Relaxed surfaces of NiTi11O24 (Cmmm)

Miller indices refer to the conventional cell with roughly a = 6.5 Å, b = 6.5 Å, c = 17.7 Å. A slab's termination, or an adsorbate's site, needn't be the most stable one. Unless it was free, the lattice is the bulk crystal's, which may come from another functional.

A (100) slab (3 Ni, 72 O and 33 Ti atoms), relaxed in r2SCAN+U:
108
Lattice="6.4743 0 0 0 17.7419 0 0 0 23.7894" pbc="T T F"
O 0.001 5.905 7.429
O 0.003 8.872 7.425
O 0.003 11.839 7.428
O 0.003 0 7.5
O 0.001 2.912 7.467
O 0 14.831 7.466
O 2.044 1.437 8.547
O 4.433 1.438 8.546
Ti 0.001 4.448 8.517
O 2.035 4.416 8.489
O 4.445 4.416 8.496
Ti 0.006 7.4 8.501
O 2.038 7.387 8.479
O 4.444 7.387 8.484
Ti 0.003 10.355 8.502
O 2.038 10.354 8.478
O 4.444 10.356 8.486
Ti 0.003 13.306 8.518
O 2.036 13.327 8.489
O 4.446 13.324 8.495
O 2.046 16.303 8.547
O 4.435 16.307 8.548
Ti 0.001 1.463 8.586
Ti 0.005 16.286 8.587
Ni 3.24 0.001 8.743
Ti 3.235 2.909 8.796
Ti 3.241 5.894 8.773
Ti 3.242 8.871 8.772
Ti 3.237 11.849 8.773
Ti 3.244 14.834 8.797
O 0.004 2.971 9.983
O 0.005 5.901 9.958
O 0.004 8.868 9.958
O 0.008 11.834 9.957
O 0.002 14.765 9.981
O -0.001 17.74 10.018
O 3.233 0 10.598
O 3.235 2.926 10.633
O 3.234 5.903 10.612
O 3.234 8.87 10.612
O 3.231 11.837 10.611
O 3.236 14.815 10.633
Ni 6.471 -0.002 11.895
O 1.273 1.398 11.898
Ti 3.227 1.414 11.894
O 5.195 1.397 11.894
Ti 6.459 2.876 11.893
O 1.32 4.413 11.897
Ti 3.203 4.411 11.895
O 5.15 4.411 11.895
Ti 6.429 5.876 11.896
O 1.314 7.384 11.896
Ti 3.18 7.383 11.894
O 5.154 7.381 11.896
Ti 6.416 8.869 11.892
O 1.314 10.355 11.896
Ti 3.174 10.357 11.893
O 5.154 10.358 11.894
Ti 6.419 11.863 11.896
O 1.319 13.326 11.895
Ti 3.187 13.331 11.894
O 5.15 13.327 11.894
Ti 6.44 14.863 11.895
O 1.271 16.34 11.896
Ti 3.212 16.327 11.895
O 5.193 16.344 11.893
O 3.238 -0.001 13.191
O 3.237 2.925 13.158
O 3.234 5.903 13.179
O 3.234 8.871 13.177
O 3.233 11.837 13.178
O 3.235 14.814 13.157
O -0.001 2.972 13.811
O 0.004 5.902 13.832
O 0.003 8.869 13.834
O 0.004 11.834 13.831
O 0.001 14.765 13.809
O 6.47 17.74 13.771
Ni 3.236 -0.001 15.047
Ti 3.239 2.908 14.993
Ti 3.237 5.892 15.016
Ti 3.241 8.87 15.015
Ti 3.239 11.848 15.014
Ti 3.238 14.833 14.992
O 2.042 1.436 15.242
O 4.431 1.437 15.244
Ti 0 1.46 15.203
O 2.042 16.304 15.243
O 4.431 16.302 15.243
Ti 6.474 16.282 15.203
Ti 0.001 4.44 15.274
O 2.033 4.416 15.299
O 4.443 4.417 15.298
Ti 0.003 7.394 15.288
O 2.037 7.386 15.31
O 4.442 7.386 15.304
Ti 0.003 10.347 15.286
O 2.037 10.353 15.309
O 4.443 10.354 15.305
Ti 0.002 13.301 15.273
O 2.034 13.323 15.299
O 4.444 13.323 15.295
O 0.001 2.91 16.326
O 0.001 14.828 16.325
O -0.001 17.74 16.288
O 0.002 5.904 16.361
O 0.001 8.87 16.367
O 0 11.837 16.361

A (100) slab with H added as an adsorbate (1 H, 3 Ni, 72 O and 33 Ti atoms, net moment 3 μB), relaxed in r2SCAN+U with the first 36 atoms held:
109
Lattice="6.4743 0 0 0 17.7419 0 0 0 23.7894" pbc="T T F"
O 0 0 6.155
O 0.001 2.933 6.215
O 0.001 5.925 6.154
O 0.003 8.872 6.171
O 0.001 11.818 6.154
O 0.002 14.809 6.218
O 2.017 1.453 7.194
O 4.459 1.455 7.196
O 2.036 4.419 7.228
O 4.445 4.418 7.232
Ti 0.004 4.484 7.233
O 2.036 7.386 7.236
O 4.445 7.388 7.24
O 2.037 10.355 7.236
O 4.446 10.353 7.242
Ti 0.005 13.261 7.234
O 2.037 13.322 7.228
O 4.446 13.324 7.236
O 2.017 16.289 7.193
O 4.459 16.287 7.198
Ti 0.003 7.408 7.259
Ti 0.005 10.338 7.259
Ni 3.239 0 7.363
Ti 0 1.567 7.409
Ti 6.472 16.179 7.412
Ti 3.234 2.894 7.521
Ti 3.246 5.886 7.531
Ti 3.234 8.871 7.531
Ti 3.249 11.856 7.532
Ti 3.232 14.849 7.522
O 6.473 0 8.737
O 0.002 2.96 8.714
O 0.001 5.895 8.697
O 0.007 8.869 8.702
O 0.002 11.843 8.697
O 0.007 14.781 8.714
O 3.234 -0.001 9.368
O 3.235 2.92 9.352
O 3.237 5.893 9.365
O 3.233 8.87 9.369
O 3.237 11.848 9.366
O 3.233 14.821 9.353
Ni 6.472 0 10.644
O 1.255 1.411 10.637
Ti 3.216 1.361 10.638
O 5.208 1.408 10.649
Ti 6.443 2.868 10.649
O 1.311 4.402 10.641
Ti 3.181 4.373 10.641
O 5.16 4.395 10.65
Ti 6.411 5.869 10.645
O 1.31 7.378 10.645
Ti 3.162 7.372 10.646
O 5.162 7.378 10.647
Ti 6.404 8.87 10.645
O 1.31 10.362 10.646
Ti 3.162 10.369 10.647
O 5.162 10.362 10.647
Ti 6.411 11.871 10.645
O 1.311 13.338 10.642
O 5.161 13.346 10.649
Ti 3.179 13.368 10.642
Ti 6.44 14.873 10.65
O 1.254 16.331 10.637
O 5.208 16.332 10.649
Ti 3.213 16.381 10.638
O 3.222 0 11.904
O 3.224 2.922 11.914
O 3.236 5.89 11.92
O 3.234 8.87 11.921
O 3.237 11.851 11.921
O 3.225 14.819 11.915
O 0.016 -0.001 12.571
O 0.023 2.948 12.585
O 0.008 5.892 12.598
O 0.011 8.87 12.589
O 0.007 11.849 12.597
O 0.023 14.792 12.585
Ti 3.24 2.893 13.751
Ti 3.251 5.883 13.758
Ti 3.244 8.87 13.76
Ti 3.252 11.857 13.758
Ti 3.239 14.848 13.751
Ni 3.253 -0.001 13.904
Ti 0.002 1.553 13.889
Ti 0.001 16.187 13.89
O 4.462 1.474 14.031
Ti 0.011 7.405 14.032
O 4.453 7.389 14.049
Ti 0.011 10.335 14.032
O 4.453 10.351 14.05
O 4.462 16.266 14.031
O 2.04 1.466 14.1
O 2.039 4.43 14.062
O 4.455 4.421 14.053
Ti 0.012 4.48 14.061
O 2.042 7.387 14.056
O 2.042 10.353 14.055
Ti 0.012 13.259 14.061
O 2.04 13.31 14.062
O 4.455 13.32 14.054
O 2.04 16.275 14.1
O 0.015 2.919 15.086
O 0.007 5.922 15.14
O 0.01 8.87 15.121
O 0.007 11.818 15.14
O 0.015 14.821 15.086
O 6.448 -0.001 15.171
H 0.612 -0.001 15.889

A (100) slab (3 Ni, 72 O and 33 Ti atoms, net moment 4 μB), relaxed in r2SCAN+U with the first 36 atoms held:
108
Lattice="6.4743 0 0 0 17.7419 0 0 0 23.7894" pbc="T T F"
O 0 0 6.155
O 0.001 2.933 6.215
O 0.001 5.925 6.154
O 0.003 8.872 6.171
O 0.001 11.818 6.154
O 0.002 14.809 6.218
O 2.017 1.453 7.194
O 4.459 1.455 7.196
O 2.036 4.419 7.228
O 4.445 4.418 7.232
Ti 0.004 4.484 7.233
O 2.036 7.386 7.236
O 4.445 7.388 7.24
O 2.037 10.355 7.236
O 4.446 10.353 7.242
Ti 0.005 13.261 7.234
O 2.037 13.322 7.228
O 4.446 13.324 7.236
O 2.017 16.289 7.193
O 4.459 16.287 7.198
Ti 0.003 7.408 7.259
Ti 0.005 10.338 7.259
Ni 3.239 0 7.363
Ti 0 1.567 7.409
Ti 6.472 16.179 7.412
Ti 3.234 2.894 7.521
Ti 3.246 5.886 7.531
Ti 3.234 8.871 7.531
Ti 3.249 11.856 7.532
Ti 3.232 14.849 7.522
O 6.473 0 8.737
O 0.002 2.96 8.714
O 0.001 5.895 8.697
O 0.007 8.869 8.702
O 0.002 11.843 8.697
O 0.007 14.781 8.714
O 3.229 -0.001 9.375
O 3.231 2.918 9.357
O 3.234 5.89 9.367
O 3.231 8.87 9.369
O 3.234 11.851 9.368
O 3.23 14.824 9.357
Ni 6.47 -0.001 10.645
O 1.254 1.411 10.644
Ti 3.217 1.359 10.645
O 5.205 1.408 10.645
Ti 6.443 2.866 10.645
O 1.311 4.4 10.644
Ti 3.184 4.369 10.644
O 5.156 4.396 10.646
Ti 6.411 5.868 10.643
O 1.308 7.378 10.645
Ti 3.159 7.371 10.645
O 5.159 7.378 10.645
Ti 6.399 8.87 10.644
O 1.308 10.362 10.645
Ti 3.159 10.37 10.645
O 5.159 10.362 10.645
Ti 6.41 11.872 10.644
O 1.311 13.34 10.645
O 5.156 13.345 10.645
Ti 3.182 13.372 10.645
Ti 6.442 14.875 10.645
O 1.254 16.33 10.645
O 5.205 16.332 10.644
Ti 3.215 16.382 10.646
O 3.228 0 11.916
O 3.231 2.918 11.933
O 3.233 5.889 11.923
O 3.232 8.87 11.921
O 3.233 11.851 11.923
O 3.232 14.823 11.934
O -0.001 -0.001 12.552
O 0.004 2.959 12.575
O 0.003 5.896 12.593
O 0.006 8.87 12.587
O 0.003 11.845 12.594
O 0.005 14.781 12.574
Ti 3.237 2.893 13.769
Ti 3.241 5.885 13.758
Ti 3.24 8.87 13.758
Ti 3.241 11.856 13.758
Ti 3.238 14.847 13.77
Ni 3.239 -0.001 13.928
Ti 0.002 1.565 13.88
Ti 0.003 16.176 13.88
Ti 0.004 7.406 14.03
O 4.446 7.387 14.047
Ti 0.004 10.334 14.03
O 4.446 10.353 14.048
O 2.019 1.452 14.098
O 4.46 1.454 14.092
O 2.036 4.419 14.061
O 4.445 4.417 14.055
Ti 0.003 4.484 14.055
O 2.036 7.386 14.053
O 2.036 10.354 14.053
Ti 0.003 13.256 14.055
O 2.036 13.322 14.062
O 4.445 13.323 14.056
O 2.019 16.288 14.098
O 4.46 16.287 14.092
O 6.473 -0.001 15.134
O 0.002 2.932 15.072
O 0.001 5.924 15.136
O 0.002 8.87 15.119
O 0.002 11.816 15.136
O 0.002 14.808 15.072
